Relaxed point defects in K2H3PSeO8 (Pc)

Each is one defect in a periodic cell, named by the atoms that it adds and removes. Nearby atoms may have rearranged, and its site needn't be the most stable one. Unless it was free, the lattice is the bulk crystal's, which may come from another functional.

One O vacancy (H18K12O47P6Se6), relaxed in HSE06:
89
Lattice="-7.3574 7.5363 0.0139 -6.0732 15.0726 7.5519 6.0732 7.5363 -7.5519" pbc="T T T"
O 0.452 11.59 -5.142
H 0.313 13.121 -5.083
O 0.184 14.124 -5.134
O 2.346 9.72 -4.804
O -1.699 15.706 -4.687
K -2.337 10.9 -4.447
K -2.24 18.394 -4.384
Se 1.503 10.928 -4.069
P -0.761 14.757 -4.047
K 3.011 14.721 -3.765
K -4.278 14.715 -3.684
O 2.404 4.546 -3.598
O 2.527 12.037 -3.475
O -1.485 13.57 -3.344
O 0.179 7.807 -2.98
H 0.344 8.821 -2.992
O 0.17 15.4 -2.968
H 0.289 16.415 -3.035
O 0.513 17.894 -3.009
O 0.651 10.262 -2.82
H -1.196 20.87 -2.467
H -1.172 5.765 -2.448
H -1.123 13.262 -2.428
O -3.107 8.611 -1.571
H -2.861 9.6 -1.463
O -2.484 18.484 -1.515
O -2.549 11.072 -1.423
O -2.866 15.893 -1.437
H -2.712 16.873 -1.378
O -2.91 23.592 -1.382
O -0.654 5.332 -1.087
O -0.568 12.812 -1.128
O -0.683 20.443 -1.112
O -4.776 6.884 -0.896
O -4.729 14.326 -0.93
O -4.749 21.98 -0.901
K -5.288 11.723 -0.737
K -5.054 19.33 -0.683
K -5.314 26.839 -0.638
P -3.854 7.919 -0.384
Se -1.273 11.477 -0.433
Se -1.511 19.201 -0.409
Se -1.536 4.173 -0.313
P -3.745 15.24 -0.278
P -3.819 22.945 -0.276
K -7.159 15.24 -0.01
K -0.118 15.386 0.032
K -7.358 7.9 0.052
O -0.548 3.052 0.315
O -4.551 16.476 0.33
O -0.47 18.15 0.257
O -4.594 9.068 0.382
O -4.549 24.126 0.437
O -2.767 7.389 0.611
H -2.66 6.374 0.665
H -2.72 21.311 0.734
H -2.381 13.132 0.796
O -2.832 14.654 0.767
O -2.466 19.839 0.776
O -2.868 22.324 0.798
O -2.39 4.902 0.888
O -2.057 12.187 0.97
H -4.233 16.78 1.228
H -4.246 9.323 1.304
H -4.221 24.389 1.365
O -5.523 11.695 2.234
O -5.657 19.166 2.173
O -5.988 14.175 2.347
H -5.85 20.706 2.345
O -6.008 21.703 2.338
H -5.782 13.18 2.385
O -3.742 9.736 2.685
O -3.787 17.284 2.666
O -7.823 15.779 2.849
O -7.81 23.315 2.935
Se -4.664 18.509 3.316
Se -4.583 10.977 3.373
K -8.372 18.444 3.385
P -6.89 14.806 3.464
P -6.874 22.318 3.492
K -3.056 14.739 3.621
O -3.55 12.034 4.044
O -7.624 13.62 4.169
O -7.596 21.116 4.188
O -5.941 15.413 4.544
H -5.81 16.433 4.485
O -5.62 17.896 4.513
H -8.825 17.052 6.246
O -8.665 18.576 6.171
